Relaxed surfaces of Y3FeNi (C2/m)

Miller indices refer to the conventional cell with roughly a = 12.8 Å, b = 3.8 Å, c = 9.3 Å, beta = 110.5°. A slab's termination, or an adsorbate's site, needn't be the most stable one. Unless it was free, the lattice is the bulk crystal's, which may come from another functional.

A (001) slab (4 Fe, 4 Ni and 12 Y atoms), relaxed in LDA:
20
Lattice="3.8563 0 0 -1.9281 6.435 0 0 0 29.7851" pbc="T T F"
Y 1.928 6.034 7.795
Y 1.928 2.559 7.924
Ni 0 4.211 8.86
Fe 1.928 0.148 9.569
Y 0 1.779 10.589
Y 1.928 4.753 10.816
Fe 1.928 0.025 11.783
Ni 1.928 2.225 12.673
Y 0 3.936 13.411
Y 0 0.424 13.749
Y 1.928 2.699 16.036
Y 0 5.622 16.374
Ni 0 0.898 17.112
Fe 0 3.098 18.003
Y 1.928 4.805 18.969
Y 1.928 1.344 19.196
Fe 0 2.975 20.217
Ni 0 5.347 20.925
Y 0 0.564 21.861
Y 1.928 3.524 21.99

A (20-3) slab (8 Fe, 8 Ni and 24 Y atoms), relaxed in LDA:
40
Lattice="3.8563 0 0 1.9281 18.0608 0 0 0 29.2831" pbc="T T F"
Y 3.856 10.704 7.846
Y 3.856 13.75 9.33
Fe 1.928 11.712 9.39
Y 3.856 7.577 9.55
Ni 1.928 9.421 9.615
Y 3.856 16.963 10.543
Y 1.928 4.933 10.832
Y 3.856 10.819 11.148
Ni 1.928 15.271 11.066
Fe 1.928 12.892 11.174
Fe 3.856 6.244 12.17
Y 1.928 8.128 12.316
Y 1.928 1.905 12.456
Ni 3.856 3.846 12.591
Y 3.856 14.217 12.702
Y 1.928 17.239 13.501
Y 1.928 11.403 13.775
Ni 3.856 9.523 13.952
Y 1.928 5.213 14.13
Fe 3.856 7.156 14.218
Fe 1.928 0.475 15.065
Y 3.856 2.418 15.153
Ni 3.856 16.169 15.331
Y 1.928 14.288 15.509
Y 1.928 8.452 15.782
Y 3.856 11.475 16.582
Ni 1.928 3.784 16.692
Y 3.856 5.725 16.827
Y 1.928 17.563 16.967
Fe 1.928 1.387 17.113
Fe 1.928 12.799 18.109
Y 3.856 14.872 18.135
Ni 1.928 10.42 18.217
Y 3.856 2.698 18.451
Y 3.856 8.729 18.74
Y 1.928 0.053 19.733
Ni 1.928 16.271 19.668
Fe 1.928 13.979 19.893
Y 3.856 11.941 19.953
Y 3.856 14.988 21.438
